Relaxed crystal structures

MnNiPd (I4mm), relaxed in r2SCAN:
{"group": "I4mm", "cell": {"a": 2.726, "c": 10.579}, "sites": [["Mn", "2a", 0, 0, 0], ["Ni", "2a", 0, 0, 0.6538], ["Pd", "2a", 0, 0, 0.3223]]}

MnRhPd (I4mm), relaxed in r2SCAN:
{"group": "I4mm", "cell": {"a": 2.756, "c": 11.195}, "sites": [["Mn", "2a", 0, 0, 0], ["Rh", "2a", 0, 0, 0.6564], ["Pd", "2a", 0, 0, 0.3334]]}

MnPdAu (I4mm), relaxed in r2SCAN:
{"group": "I4mm", "cell": {"a": 2.894, "c": 11.275}, "sites": [["Mn", "2a", 0, 0, 0], ["Au", "2a", 0, 0, 0.6682], ["Pd", "2a", 0, 0, 0.349]]}

MnNiCu (P4mm), relaxed in r2SCAN:
{"group": "P4mm", "cell": {"a": 2.952, "c": 8.351}, "sites": [["Ni", "1a", 0, 0, 0], ["Mn", "1b", 0.5, 0.5, 0.1627], ["Ni", "1a", 0, 0, 0.3378], ["Mn", "1b", 0.5, 0.5, 0.5081], ["Cu", "1a", 0, 0, 0.6838], ["Cu", "1b", 0.5, 0.5, 0.8392]]}

MnFeGe (P-3m1), relaxed in PBE:
{"group": "P-3m1", "cell": {"a": 4.096, "c": 5.071}, "sites": [["Mn", "1a", 0, 0, 0], ["Mn", "1b", 0, 0, 0.5], ["Fe", "2d", "1/3", "2/3", 0.1951], ["Ge", "2d", "1/3", "2/3", 0.714]]}

MnRhZn (I4mm), relaxed in r2SCAN:
{"group": "I4mm", "cell": {"a": 3.172, "c": 8.28}, "sites": [["Mn", "2a", 0, 0, 0], ["Rh", "2a", 0, 0, 0.6701], ["Zn", "2a", 0, 0, 0.3294]]}

MnIrZn (I4mm), relaxed in r2SCAN:
{"group": "I4mm", "cell": {"a": 2.998, "c": 9.207}, "sites": [["Mn", "2a", 0, 0, 0], ["Ir", "2a", 0, 0, 0.6629], ["Zn", "2a", 0, 0, 0.3265]]}

MnRhZn (P4/mmm), relaxed in r2SCAN:
{"group": "P4/mmm", "cell": {"a": 3.11, "c": 8.659}, "sites": [["Rh", "1a", 0, 0, 0], ["Mn", "2h", 0.5, 0.5, 0.1682], ["Zn", "2g", 0, 0, 0.3405], ["Rh", "1d", 0.5, 0.5, 0.5]]}
